Relaxed structures from a DFT study of the (104)[010] symmetric tilt grain boundary in C11b MoSi2

They can include metastable forms and reference structures, such as a clean host or a free molecule. Learned potentials proposed many of the starting structures, and made any amorphous part.

One form of the boundary (30 Mo and 60 Si atoms), relaxed in r2SCAN:
90
Lattice="3.2018 0 0 0 15.0048 0 0 0 25.3911" pbc="T T T"
Si 0.8 11.215 0.098
Mo 2.401 13.262 0.373
Si 0.8 0.289 0.61
Si 2.401 2.333 0.847
Mo 0.8 4.373 1.014
Si 2.401 6.415 1.297
Si 0.8 8.467 1.678
Mo 2.401 10.506 1.979
Si 0.8 12.531 2.339
Si 2.401 14.586 2.643
Mo 0.8 1.668 2.86
Si 2.401 3.714 2.98
Si 0.8 5.776 3.212
Mo 2.401 7.77 3.57
Si 0.8 9.79 3.867
Si 2.401 11.87 4.301
Mo 0.8 13.868 4.587
Si 2.401 0.894 4.77
Si 0.8 3.23 4.998
Mo 2.401 5.162 5.041
Si 0.8 7.051 5.583
Si 2.401 9.041 5.82
Mo 0.8 10.962 6.081
Si 0.8 1.895 6.968
Si 2.401 4.027 7.049
Si 0.8 13.108 7.136
Mo 2.401 14.984 7.123
Si 2.401 10.503 7.823
Si 2.401 6.442 7.861
Mo 0.8 8.453 7.866
Si 0.8 4.564 8.775
Mo 2.401 2.474 8.934
Si 0.8 0.451 9.126
Si 2.401 13.394 9.279
Mo 0.8 11.324 9.525
Si 2.401 9.172 9.839
Si 0.8 7.136 10.126
Mo 2.401 5.139 10.587
Si 0.8 3.116 10.867
Si 2.401 1.064 11.132
Mo 0.8 14.038 11.308
Si 2.401 12.019 11.522
Si 0.8 9.952 11.788
Mo 2.401 7.904 12.071
Si 0.8 5.873 12.454
Si 2.401 3.79 12.794
Mo 0.8 1.743 13.069
Si 2.401 14.716 13.306
Si 0.8 12.672 13.543
Mo 2.401 10.632 13.71
Si 0.8 8.59 13.992
Si 2.401 6.538 14.373
Mo 0.8 4.499 14.674
Si 2.401 2.474 15.035
Si 0.8 0.419 15.339
Mo 2.401 13.336 15.556
Si 0.8 11.291 15.675
Si 2.401 9.229 15.907
Mo 0.8 7.235 16.266
Si 2.401 5.214 16.562
Si 0.8 3.135 16.997
Mo 2.401 1.137 17.283
Si 0.8 14.111 17.466
Mo 0.8 9.843 17.737
Si 2.401 11.774 17.694
Si 2.401 7.954 18.279
Si 0.8 5.963 18.515
Mo 2.401 4.043 18.777
Si 0.8 10.978 19.745
Si 2.401 13.11 19.664
Mo 0.8 0.021 19.818
Si 2.401 1.897 19.831
Si 0.8 4.502 20.519
Mo 2.401 6.552 20.562
Si 0.8 8.563 20.557
Si 2.401 10.441 21.471
Mo 0.8 12.531 21.629
Si 2.401 14.554 21.821
Si 0.8 1.611 21.975
Mo 2.401 3.681 22.22
Si 0.8 5.832 22.535
Si 2.401 7.868 22.821
Mo 0.8 9.866 23.283
Si 2.401 11.889 23.563
Si 0.8 13.941 23.828
Mo 2.401 0.967 24.003
Si 0.8 2.986 24.218
Si 2.401 5.052 24.484
Mo 0.8 7.1 24.766
Si 2.401 9.131 25.15

One form of the boundary (30 Mo and 60 Si atoms), relaxed in r2SCAN:
90
Lattice="3.2018 0 0 0 15.0048 0 0 0 25.4869" pbc="T T T"
Mo 1.601 8.84 0.081
Si 0 10.909 0.405
Si 1.601 12.948 0.712
Mo 0 14.967 0.856
Si 1.601 1.975 1.004
Si 0 4.019 1.269
Mo 1.601 6.076 1.549
Si 0 8.156 1.928
Si 1.601 10.241 2.344
Mo 0 12.244 2.708
Si 1.601 14.262 2.909
Si 0 1.284 3.087
Mo 1.601 3.33 3.202
Si 0 5.386 3.422
Si 1.601 7.497 3.743
Mo 0 9.493 4.195
Si 1.601 11.505 4.745
Mo 1.601 0.646 5.128
Si 0 13.571 5.084
Si 0 2.674 5.197
Si 1.601 4.725 5.284
Mo 0 6.751 5.531
Si 1.601 8.809 6.007
Si 0 0.079 7.233
Si 1.601 2.217 7.219
Mo 0 4.207 7.21
Si 1.601 6.199 7.195
Mo 1.601 13.051 7.282
Si 0 11.035 7.606
Si 1.601 8.781 8.326
Mo 0 6.801 8.855
Si 1.601 4.758 9.125
Si 0 2.72 9.241
Mo 1.601 0.701 9.337
Si 0 13.674 9.421
Si 1.601 11.636 9.728
Mo 0 9.619 10.095
Si 1.601 7.573 10.633
Si 0 5.448 10.978
Mo 1.601 3.398 11.227
Si 0 1.36 11.371
Si 1.601 14.349 11.569
Mo 0 12.322 11.738
Si 1.601 10.313 12.046
Si 0 8.231 12.461
Mo 1.601 6.165 12.824
Si 0 4.096 13.148
Si 1.601 2.056 13.455
Mo 0 0.038 13.599
Si 1.601 13.03 13.747
Si 0 10.985 14.013
Mo 1.601 8.929 14.292
Si 0 6.849 14.672
Si 1.601 4.764 15.087
Mo 0 2.761 15.451
Si 1.601 0.743 15.652
Si 0 13.721 15.83
Mo 1.601 11.675 15.946
Si 0 9.618 16.165
Si 1.601 7.507 16.487
Mo 0 5.511 16.939
Si 1.601 3.499 17.488
Si 0 1.434 17.827
Si 0 12.33 17.941
Mo 1.601 14.358 17.871
Si 1.601 10.28 18.027
Mo 0 8.254 18.275
Si 1.601 6.196 18.751
Si 1.601 8.806 19.938
Mo 1.601 1.953 20.025
Mo 0 10.798 19.954
Si 1.601 12.788 19.962
Si 0 14.926 19.976
Si 0 3.97 20.349
Si 1.601 6.224 21.07
Mo 0 8.204 21.599
Si 1.601 10.247 21.868
Si 0 12.285 21.984
Mo 1.601 14.303 22.08
Si 0 1.331 22.165
Si 1.601 3.369 22.471
Mo 0 5.386 22.838
Si 1.601 7.431 23.376
Si 0 9.556 23.721
Mo 1.601 11.607 23.97
Si 0 13.645 24.114
Si 1.601 0.656 24.313
Mo 0 2.683 24.481
Si 1.601 4.692 24.79
Si 0 6.774 25.205

One form of the boundary (30 Mo and 60 Si atoms), relaxed in r2SCAN:
90
Lattice="3.2018 0 0 0 15.0048 0 0 0 25.3907" pbc="T T T"
Mo 2.401 0.401 0.363
Si 0.8 2.45 0.645
Si 2.401 4.516 0.911
Mo 0.8 6.535 1.125
Si 2.401 8.566 1.301
Si 0.8 10.618 1.566
Mo 2.401 12.641 1.847
Si 0.8 14.638 2.308
Si 2.401 1.67 2.594
Mo 0.8 3.821 2.908
Si 2.401 5.891 3.154
Si 0.8 7.953 3.307
Mo 2.401 9.976 3.499
Si 0.8 12.065 3.658
Mo 0.8 0.95 4.567
Si 2.401 3.001 4.61
Si 2.401 13.944 4.574
Si 0.8 5.605 5.298
Mo 2.401 7.481 5.31
Si 2.401 11.527 5.385
Si 0.8 9.397 5.465
Mo 0.8 3.459 6.352
Si 2.401 1.539 6.614
Si 0.8 14.555 6.851
Si 0.8 10.733 7.435
Mo 2.401 12.665 7.391
Si 2.401 8.396 7.662
Mo 0.8 6.365 7.846
Si 2.401 4.368 8.132
Si 0.8 2.288 8.567
Mo 2.401 0.268 8.864
Si 0.8 13.279 9.221
Si 2.401 11.217 9.453
Mo 0.8 9.171 9.573
Si 2.401 7.084 9.79
Si 0.8 5.029 10.094
Mo 2.401 3.004 10.455
Si 0.8 0.965 10.756
Si 2.401 13.918 11.137
Mo 0.8 11.875 11.419
Si 2.401 9.836 11.585
Si 0.8 7.792 11.823
Mo 2.401 5.76 12.06
Si 0.8 3.713 12.335
Si 2.401 1.629 12.675
Mo 0.8 14.603 13.059
Si 2.401 12.555 13.34
Si 0.8 10.489 13.606
Mo 2.401 8.47 13.821
Si 0.8 6.439 13.996
Si 2.401 4.386 14.262
Mo 0.8 2.364 14.542
Si 2.401 0.367 15.003
Si 0.8 13.335 15.29
Mo 2.401 11.184 15.604
Si 0.8 9.113 15.849
Si 2.401 7.051 16.003
Mo 0.8 5.029 16.195
Si 2.401 2.94 16.354
Si 0.8 1.061 17.27
Si 0.8 12.004 17.305
Mo 2.401 14.055 17.262
Mo 0.8 7.524 18.006
Si 2.401 9.4 17.993
Si 0.8 3.478 18.08
Si 2.401 5.608 18.16
Mo 2.401 11.545 19.047
Si 0.8 13.466 19.309
Si 2.401 0.45 19.546
Mo 0.8 2.34 20.087
Si 2.401 4.272 20.131
Si 0.8 6.608 20.358
Mo 2.401 8.64 20.541
Si 0.8 10.637 20.827
Si 2.401 12.717 21.262
Mo 0.8 14.737 21.559
Si 2.401 1.726 21.917
Si 0.8 3.788 22.149
Mo 2.401 5.834 22.268
Si 0.8 7.921 22.485
Si 2.401 9.976 22.789
Mo 0.8 12.001 23.15
Si 2.401 14.04 23.451
Si 0.8 1.087 23.832
Mo 2.401 3.129 24.114
Si 0.8 5.169 24.281
Si 2.401 7.213 24.518
Mo 0.8 9.245 24.755
Si 2.401 11.292 25.03
Si 0.8 13.375 25.37

One form of the boundary (62 Mo and 124 Si atoms), relaxed in r2SCAN:
186
Lattice="6.4036 0 0 0 15.0048 0 0 0 26.4335" pbc="T T T"
Mo 1.601 10.06 0.035
Mo 4.803 10.06 0.032
Si 3.203 12.106 0.279
Si 6.402 12.106 0.279
Si 1.601 14.175 0.575
Si 4.803 14.177 0.58
Mo 0 1.211 0.851
Mo 3.201 1.211 0.851
Si 1.601 3.25 1.117
Si 4.803 3.251 1.116
Si 0.002 5.318 1.393
Si 3.2 5.318 1.393
Mo 1.601 7.343 1.697
Mo 4.803 7.344 1.691
Si 0 9.375 1.963
Si 3.202 9.375 1.963
Si 1.601 11.429 2.257
Si 4.803 11.419 2.25
Mo 0.009 13.469 2.49
Mo 3.193 13.469 2.49
Si 1.601 0.498 2.809
Si 4.803 0.47 2.844
Si 3.215 2.539 3.103
Si 6.39 2.539 3.103
Mo 4.803 4.654 3.349
Mo 1.601 4.639 3.356
Si 3.204 6.692 3.604
Si 6.401 6.692 3.604
Si 1.601 8.714 4.002
Si 4.803 8.719 4.002
Mo 0.01 10.723 4.194
Mo 3.192 10.723 4.194
Si 1.601 12.796 4.398
Si 4.803 12.781 4.379
Si 0.051 14.842 4.817
Si 3.15 14.842 4.817
Mo 4.803 1.842 5.041
Mo 1.601 1.852 5.055
Si 3.216 3.878 5.18
Si 6.389 3.878 5.18
Si 1.601 6.213 5.425
Si 4.803 6.211 5.43
Mo 3.204 8.078 5.992
Mo 6.401 8.078 5.992
Si 4.803 10.1 6.232
Si 1.601 10.081 6.256
Si 0.018 12.129 6.32
Si 3.184 12.129 6.32
Mo 4.803 14.018 6.535
Si 1.601 4.967 7.297
Si 4.803 4.951 7.295
Mo 0.013 3.011 7.449
Mo 3.189 3.011 7.449
Si 1.601 1.04 7.465
Si 4.803 1.144 7.606
Si 0.197 13.765 8.057
Si 3.005 13.765 8.057
Si 3.225 9.634 8.338
Si 6.38 9.634 8.338
Mo 1.601 11.696 8.283
Mo 4.803 11.675 8.295
Si 1.601 7.59 8.583
Si 4.803 7.563 8.563
Mo 0 5.625 9.135
Mo 3.202 5.625 9.135
Si 1.601 3.588 9.397
Si 4.803 3.603 9.405
Si 0.005 1.534 9.588
Si 3.197 1.534 9.588
Mo 4.803 14.485 9.817
Mo 1.601 14.502 9.894
Si 0.004 12.394 10.181
Si 3.198 12.394 10.181
Si 1.601 10.324 10.418
Si 4.803 10.323 10.421
Mo 0.004 8.342 10.694
Mo 3.197 8.342 10.694
Si 1.601 6.342 11.001
Si 4.803 6.346 11.002
Si 0.001 4.271 11.323
Si 3.2 4.271 11.323
Mo 1.601 2.201 11.565
Mo 4.803 2.196 11.568
Si 3.214 0.173 11.825
Si 6.391 0.173 11.825
Si 1.601 13.106 12.132
Si 4.803 13.107 12.128
Mo -0.001 11.073 12.403
Mo 3.202 11.073 12.403
Si 1.601 9.019 12.628
Si 4.803 9.016 12.625
Si 0 6.979 12.96
Si 3.202 6.979 12.96
Mo 1.601 4.945 13.249
Mo 4.803 4.945 13.252
Si 0.001 2.899 13.496
Si 3.2 2.899 13.496
Si 1.601 0.827 13.796
Si 4.803 0.83 13.791
Mo 0 13.794 14.068
Mo 3.202 13.794 14.068
Si 1.601 11.754 14.333
Si 4.803 11.755 14.334
Si 3.204 9.687 14.61
Si 6.401 9.687 14.61
Mo 1.601 7.661 14.908
Mo 4.803 7.661 14.914
Si 0 5.63 15.18
Si 3.202 5.63 15.18
Si 1.601 3.586 15.467
Si 4.803 3.576 15.474
Mo 3.211 1.536 15.707
Mo 6.395 1.536 15.707
Si 4.803 14.506 16.026
Si 1.601 14.534 16.061
Si 0.013 12.466 16.32
Si 3.189 12.466 16.32
Mo 1.601 10.351 16.566
Mo 4.803 10.366 16.573
Si 0.002 8.312 16.821
Si 3.199 8.312 16.821
Si 1.601 6.286 17.219
Si 4.803 6.291 17.219
Mo 3.211 4.282 17.41
Mo 6.394 4.282 17.41
Si 1.601 2.224 17.596
Si 4.803 2.209 17.615
Si 3.253 0.163 18.034
Si 6.352 0.163 18.034
Mo 1.601 13.163 18.257
Mo 4.803 13.153 18.272
Si 0.014 11.127 18.397
Si 3.187 11.127 18.397
Si 1.601 8.793 18.647
Si 4.803 8.792 18.642
Mo 0.002 6.927 19.209
Mo 3.199 6.927 19.209
Si 1.601 4.905 19.448
Si 3.219 2.876 19.537
Si 6.386 2.876 19.537
Si 4.803 4.924 19.472
Mo 1.601 0.987 19.751
Si 4.803 10.038 20.514
Si 1.601 10.054 20.512
Mo 3.215 11.994 20.665
Mo 6.39 11.994 20.665
Si 4.803 13.965 20.682
Si 1.601 13.861 20.823
Si 3.399 1.24 21.274
Si 6.206 1.24 21.274
Mo 1.601 3.33 21.512
Mo 4.803 3.309 21.499
Si 0.024 5.371 21.554
Si 3.178 5.371 21.554
Si 1.601 7.442 21.779
Si 4.803 7.414 21.8
Mo 0 9.38 22.351
Mo 3.202 9.38 22.351
Si 1.601 11.402 22.622
Si 4.803 11.417 22.614
Si 3.206 13.471 22.805
Si 6.399 13.471 22.805
Mo 1.601 0.52 23.034
Mo 4.803 0.503 23.11
Si 3.205 2.611 23.398
Si 6.4 2.611 23.398
Si 1.601 4.682 23.638
Si 4.803 4.681 23.635
Mo 3.206 6.663 23.911
Mo 6.399 6.663 23.911
Si 1.601 8.659 24.218
Si 4.803 8.663 24.218
Si 3.203 10.734 24.54
Si 6.402 10.734 24.54
Mo 1.601 12.808 24.785
Mo 4.803 12.804 24.782
Si 0.013 14.832 25.042
Si 3.189 14.832 25.042
Si 1.601 1.898 25.345
Si 4.803 1.899 25.349
Mo 0.001 3.932 25.619
Mo 3.201 3.932 25.619
Si 1.601 5.988 25.842
Si 4.803 5.985 25.845
Si 0 8.025 26.176
Si 3.202 8.025 26.176

One form of the boundary (30 Mo and 60 Si atoms), relaxed in r2SCAN:
90
Lattice="3.2018 0 0 0 15.0048 0 0 0 25.3877" pbc="T T T"
Mo 1.601 9.726 0.014
Si 0 11.74 0.377
Si 1.601 13.787 0.772
Mo 0 0.823 0.899
Si 1.601 2.872 1.035
Si 0 4.941 1.224
Mo 1.601 6.944 1.566
Si 0 8.979 1.87
Si 1.601 11.07 2.337
Si 1.601 0.185 2.942
Mo 0 13.161 2.946
Si 0 2.329 3.038
Mo 1.601 4.309 3.081
Si 0 6.402 3.438
Si 1.601 8.249 3.915
Mo 0 10.14 4.027
Si 1.601 2.761 5.033
Si 0 4.801 5.033
Si 1.601 13.719 5.023
Mo 0 0.689 5.099
Si 0 11.917 5.581
Mo 0 7.739 5.935
Si 1.601 9.882 5.95
Si 1.601 5.64 6.746
Mo 0 3.298 6.994
Si 1.601 1.29 7.12
Si 0 14.249 7.33
Mo 1.601 12.106 7.561
Si 0 10.021 7.9
Si 1.601 7.848 8.125
Mo 0 5.954 8.647
Si 1.601 3.948 8.878
Si 0 1.892 9.165
Mo 1.601 14.847 9.326
Si 0 12.84 9.551
Si 1.601 10.773 9.836
Mo 0 8.731 10.09
Si 1.601 6.682 10.478
Si 0 4.584 10.821
Mo 1.601 2.549 11.142
Si 0 0.536 11.352
Si 1.601 13.501 11.582
Mo 0 11.464 11.751
Si 1.601 9.404 12.005
Si 0 7.327 12.37
Mo 1.601 5.279 12.708
Si 0 3.265 13.071
Si 1.601 1.218 13.466
Mo 0 14.182 13.593
Si 1.601 12.133 13.729
Si 0 10.064 13.918
Mo 1.601 8.061 14.26
Si 0 6.025 14.564
Si 1.601 3.934 15.03
Mo 0 1.844 15.64
Si 1.601 14.82 15.636
Si 0 12.676 15.732
Mo 1.601 10.696 15.775
Si 0 8.602 16.132
Si 1.601 6.756 16.609
Mo 0 4.864 16.721
Si 1.601 1.286 17.717
Si 0 10.204 17.726
Si 1.601 12.243 17.727
Mo 0 14.316 17.793
Si 0 3.088 18.275
Si 1.601 5.123 18.644
Mo 0 7.266 18.629
Si 1.601 9.365 19.44
Mo 0 11.707 19.687
Si 1.601 13.715 19.814
Si 0 0.756 20.024
Mo 1.601 2.899 20.254
Si 0 4.984 20.594
Si 1.601 7.157 20.819
Mo 0 9.05 21.341
Si 1.601 11.056 21.572
Si 0 13.113 21.859
Mo 1.601 0.158 22.02
Si 0 2.164 22.245
Si 1.601 4.231 22.53
Mo 0 6.274 22.784
Si 1.601 8.323 23.172
Si 0 10.421 23.515
Mo 1.601 12.456 23.836
Si 0 14.469 24.046
Si 1.601 1.504 24.276
Mo 0 3.541 24.445
Si 1.601 5.601 24.699
Si 0 7.678 25.064

One form of the boundary (58 Mo and 116 Si atoms), relaxed in r2SCAN:
174
Lattice="6.4036 0 0 3.2018 15.0048 0 0 0 24.8735" pbc="T T T"
Mo 5.602 13.111 0.29
Mo 8.806 13.108 0.291
Si 0.8 0.139 0.545
Si 4.003 0.141 0.543
Si 2.401 2.204 0.822
Si 5.603 2.203 0.814
Mo 4.007 4.25 1.114
Mo 7.199 4.253 1.114
Si 2.401 6.292 1.388
Si 5.602 6.274 1.411
Si 4.017 8.318 1.69
Si 7.188 8.315 1.689
Mo 2.397 10.358 1.902
Mo 5.607 10.374 1.898
Si 4 12.405 2.226
Si 7.205 12.407 2.224
Si 5.603 14.462 2.531
Si 8.805 14.467 2.53
Mo 0.797 1.565 2.762
Mo 4.005 1.564 2.763
Si 5.603 3.544 2.995
Si 2.401 3.573 2.991
Si 4.002 5.616 3.481
Si 7.203 5.617 3.481
Mo 2.401 7.59 3.648
Mo 5.602 7.598 3.626
Si 4.007 9.679 3.811
Si 7.198 9.679 3.812
Si 5.603 11.795 4.154
Si 8.804 11.797 4.155
Mo 4.001 13.802 4.453
Mo 7.205 13.802 4.452
Si 2.401 0.823 4.611
Si 5.603 0.853 4.595
Si 0.854 3.286 4.79
Si 3.948 3.286 4.79
Mo 5.603 5.028 5.71
Si 2.401 9.054 5.747
Si 3.865 6.904 5.765
Si 7.342 6.902 5.766
Si 5.603 8.993 5.767
Mo 4.006 10.983 5.934
Mo 7.2 10.983 5.934
Si 0.894 2.074 6.738
Si 3.908 2.074 6.737
Mo 2.401 0.024 6.904
Mo 5.603 0.093 6.893
Si 3.983 13.179 6.969
Si 7.224 13.179 6.969
Si 2.402 10.649 7.677
Si 5.603 10.634 7.676
Si 2.401 6.664 7.833
Mo 3.998 8.651 7.772
Mo 7.208 8.651 7.772
Si 5.604 6.609 7.853
Si 4.059 4.511 8.077
Si 7.147 4.511 8.076
Mo 5.603 2.591 8.609
Mo 2.402 2.568 8.661
Si 0.802 0.585 8.859
Si 4.001 0.584 8.86
Si 5.603 13.519 9.041
Si 8.805 13.526 9.049
Mo 4.001 11.465 9.345
Mo 7.206 11.465 9.343
Si 2.401 9.332 9.699
Si 5.604 9.325 9.697
Si 4.003 7.286 9.899
Si 7.204 7.289 9.902
Mo 2.402 5.294 10.059
Mo 5.604 5.297 10.181
Si 0.79 3.29 10.486
Si 4.013 3.29 10.486
Si 2.401 1.22 10.803
Si 5.604 1.225 10.799
Mo 4 14.16 11.046
Mo 7.207 14.159 11.046
Si 5.604 12.145 11.304
Si 8.805 12.144 11.307
Si 4.004 10.075 11.615
Si 7.202 10.083 11.623
Mo 2.403 8.039 11.88
Mo 5.602 8.045 11.884
Si 4.003 5.987 12.1
Si 7.203 5.988 12.103
Si 2.402 3.937 12.424
Si 5.603 3.941 12.429
Mo 0.8 1.897 12.728
Mo 4.003 1.894 12.726
Si 5.603 14.864 12.979
Si 8.806 14.866 12.981
Si 4.003 12.802 13.251
Si 7.204 12.801 13.258
Mo 2.406 10.752 13.551
Mo 5.599 10.755 13.551
Si 4.003 8.731 13.848
Si 7.205 8.712 13.824
Si 2.417 6.69 14.125
Si 5.588 6.687 14.126
Mo 3.998 4.631 14.335
Mo 7.209 4.647 14.339
Si 2.4 2.598 14.661
Si 5.605 2.6 14.663
Si 0.801 0.538 14.967
Si 4.002 0.543 14.968
Mo 5.6 13.441 15.2
Mo 8.808 13.44 15.199
Si 7.205 11.432 15.428
Si 4.002 11.461 15.431
Si 2.402 9.388 15.917
Si 5.603 9.389 15.918
Mo 4.003 7.407 16.063
Mo 7.205 7.415 16.085
Si 2.407 5.326 16.249
Si 5.598 5.326 16.247
Si 0.801 3.208 16.592
Si 4.002 3.21 16.591
Mo 2.4 1.203 16.889
Mo 5.605 1.203 16.89
Si 4.002 14.152 17.031
Si 7.204 14.182 17.047
Si 5.658 11.719 17.227
Si 8.751 11.718 17.227
Mo 4.003 9.977 18.147
Si 4.002 6.012 18.203
Si 7.204 5.951 18.184
Si 2.263 8.103 18.203
Si 5.74 8.101 18.202
Mo 2.405 4.022 18.371
Mo 5.599 4.022 18.371
Si 5.697 12.931 19.174
Si 8.711 12.931 19.174
Mo 4.002 14.912 19.33
Mo 7.204 14.981 19.341
Si 2.381 1.826 19.406
Si 5.623 1.826 19.406
Si 4.002 4.371 20.113
Si 7.204 4.356 20.114
Mo 2.397 6.354 20.208
Mo 5.607 6.354 20.208
Si 7.204 8.341 20.27
Si 4.002 8.396 20.289
Si 2.458 10.494 20.512
Si 5.546 10.494 20.514
Mo 4.002 12.414 21.046
Mo 7.204 12.437 21.098
Si 5.605 14.42 21.297
Si 8.803 14.42 21.296
Si 0.8 1.478 21.486
Si 4.002 1.486 21.478
Mo 2.4 3.54 21.779
Mo 5.604 3.54 21.782
Si 4.001 5.68 22.133
Si 7.205 5.673 22.135
Si 2.401 7.716 22.339
Si 5.602 7.719 22.335
Mo 7.204 9.71 22.496
Mo 4.001 9.707 22.618
Si 5.592 11.715 22.923
Si 8.815 11.715 22.923
Si 4.001 13.78 23.236
Si 7.204 13.785 23.24
Mo 2.398 0.846 23.483
Mo 5.606 0.845 23.483
Si 0.801 2.861 23.743
Si 4.002 2.86 23.741
Si 2.403 4.922 24.06
Si 5.601 4.929 24.052
Mo 4.003 6.96 24.32
Mo 7.202 6.966 24.317
Si 2.402 9.017 24.539
Si 5.602 9.018 24.537
Si 4.002 11.064 24.866
Si 7.204 11.068 24.861

The cleaved cell (30 Mo and 60 Si atoms), relaxed in r2SCAN:
90
Lattice="3.2018 0 0 0 15.0048 0 0 0 38.3911" pbc="T T F"
Si 0.783 1.526 6.651
Mo 2.384 14.699 6.999
Si 2.384 10.497 7.375
Mo 0.783 8.565 7.686
Si 2.384 6.603 7.923
Si 0.783 4.472 8.178
Mo 2.384 2.434 8.48
Si 0.783 0.352 8.793
Si 2.384 13.39 9.06
Mo 0.783 11.347 9.259
Si 2.384 9.27 9.532
Si 0.783 7.235 9.826
Mo 2.384 5.186 10.109
Si 0.783 3.145 10.389
Si 2.384 1.112 10.728
Mo 0.783 14.081 11.042
Si 2.384 12.039 11.211
Si 0.783 9.993 11.463
Mo 2.384 7.93 11.762
Si 0.783 5.888 12.045
Si 2.384 3.816 12.369
Mo 0.783 1.781 12.688
Si 2.384 14.756 12.976
Si 0.783 12.696 13.221
Mo 2.384 10.658 13.404
Si 0.783 8.608 13.661
Si 2.384 6.555 14.003
Mo 0.783 4.516 14.288
Si 2.384 2.502 14.647
Si 0.783 0.445 14.979
Mo 2.384 13.367 15.237
Si 0.783 11.305 15.346
Si 2.384 9.24 15.572
Mo 0.783 7.243 15.924
Si 2.384 5.227 16.19
Si 0.783 3.164 16.625
Mo 2.384 1.166 16.927
Si 0.783 14.141 17.118
Mo 0.783 9.852 17.409
Si 2.384 11.785 17.353
Si 2.384 7.958 17.932
Si 0.783 5.977 18.163
Mo 2.384 4.06 18.42
Si 2.384 13.133 19.313
Si 0.783 11.007 19.4
Mo 0.783 0.045 19.461
Si 2.384 1.92 19.473
Si 0.783 4.523 20.171
Mo 2.384 6.563 20.226
Si 0.783 8.577 20.187
Si 2.384 10.44 21.127
Mo 0.783 12.547 21.276
Si 2.384 14.575 21.463
Si 0.783 1.64 21.617
Mo 2.384 3.711 21.875
Si 0.783 5.85 22.206
Si 2.384 7.879 22.499
Mo 0.783 9.877 22.944
Si 2.384 11.903 23.204
Si 0.783 13.967 23.455
Mo 2.384 1.001 23.626
Si 0.783 3.025 23.874
Si 2.384 5.081 24.175
Mo 0.783 7.12 24.458
Si 2.384 9.144 24.826
Si 0.783 11.23 25.136
Mo 2.384 13.281 25.377
Si 0.783 0.321 25.608
Si 2.384 2.369 25.874
Mo 0.783 4.408 26.095
Si 2.384 6.436 26.419
Si 0.783 8.498 26.762
Mo 2.384 10.546 27.028
Si 0.783 12.612 27.323
Si 2.384 14.653 27.615
Mo 0.783 1.684 27.817
Si 2.384 3.736 28.068
Si 0.783 5.743 28.41
Mo 2.384 7.817 28.68
Si 0.783 9.84 28.97
Si 2.384 11.881 29.248
Mo 0.783 13.945 29.536
Si 2.384 1.009 29.829
Si 0.783 3.109 29.987
Mo 2.384 5.03 30.223
Si 0.783 7.031 30.634
Si 2.384 9.214 30.867
Mo 0.783 11.19 31.1
Si 2.384 13.118 31.383
Si 2.384 2.628 31.74

The cleaved cell (30 Mo and 60 Si atoms), relaxed in r2SCAN:
90
Lattice="3.2018 0 0 0 15.0048 0 0 0 38.3911" pbc="T T F"
Si 0.801 1.636 6.034
Mo 2.401 14.749 6.281
Si 0.801 12.794 6.532
Si 0.801 4.416 7.647
Mo 2.401 2.444 7.868
Si 0.801 0.372 8.156
Si 2.401 13.342 8.388
Mo 0.801 11.378 8.704
Si 2.401 9.401 8.938
Si 0.801 7.25 9.168
Mo 2.401 5.187 9.49
Si 0.801 3.153 9.796
Si 2.401 1.104 10.095
Mo 0.801 14.084 10.391
Si 2.401 12.023 10.586
Si 0.801 9.983 10.856
Mo 2.401 7.932 11.096
Si 0.801 5.886 11.388
Si 2.401 3.84 11.727
Mo 0.801 1.79 12.05
Si 2.401 14.759 12.33
Si 0.801 12.707 12.592
Mo 2.401 10.665 12.793
Si 0.801 8.617 13.029
Si 2.401 6.563 13.356
Mo 0.801 4.525 13.643
Si 2.401 2.509 14.009
Si 0.801 0.447 14.339
Mo 2.401 13.373 14.603
Si 0.801 11.31 14.721
Si 2.401 9.245 14.943
Mo 0.801 7.244 15.28
Si 2.401 5.23 15.547
Si 0.801 3.17 15.986
Mo 2.401 1.172 16.292
Si 0.801 14.145 16.482
Si 2.401 11.791 16.724
Mo 0.801 9.854 16.781
Si 2.401 7.963 17.297
Si 0.801 5.982 17.522
Mo 2.401 4.064 17.779
Si 2.401 13.137 18.682
Mo 0.801 0.052 18.821
Si 2.401 1.925 18.84
Si 0.801 11.015 18.768
Si 0.801 4.529 19.529
Si 0.801 8.585 19.537
Mo 2.401 6.567 19.581
Si 2.401 10.448 20.496
Mo 0.801 12.554 20.641
Si 2.401 14.577 20.832
Si 0.801 1.644 20.98
Mo 2.401 3.715 21.227
Si 0.801 5.858 21.563
Si 2.401 7.887 21.858
Mo 0.801 9.883 22.311
Si 2.401 11.91 22.578
Si 0.801 13.969 22.828
Mo 2.401 1.008 22.986
Si 0.801 3.029 23.234
Si 2.401 5.09 23.523
Mo 0.801 7.128 23.806
Si 2.401 9.16 24.197
Si 0.801 11.243 24.517
Mo 2.401 13.282 24.738
Si 0.801 0.32 24.985
Si 2.401 2.375 25.23
Mo 0.801 4.418 25.444
Si 2.401 6.445 25.763
Si 0.801 8.502 26.122
Mo 2.401 10.545 26.42
Si 0.801 12.602 26.732
Si 2.401 14.65 26.986
Mo 0.801 1.717 27.17
Si 2.401 3.739 27.413
Si 0.801 5.758 27.744
Mo 2.401 7.799 28
Si 0.801 9.888 28.337
Si 2.401 11.99 28.763
Mo 0.801 13.968 28.837
Si 2.401 0.981 29.198
Si 0.801 3.128 29.351
Mo 2.401 5.104 29.625
Si 0.801 7.062 29.992
Si 2.401 9.12 30.229
Mo 0.801 11.108 30.542
Si 2.401 2.634 31.119
Si 2.401 6.482 31.814
Mo 0.801 8.433 32.123
Si 2.401 10.373 32.357
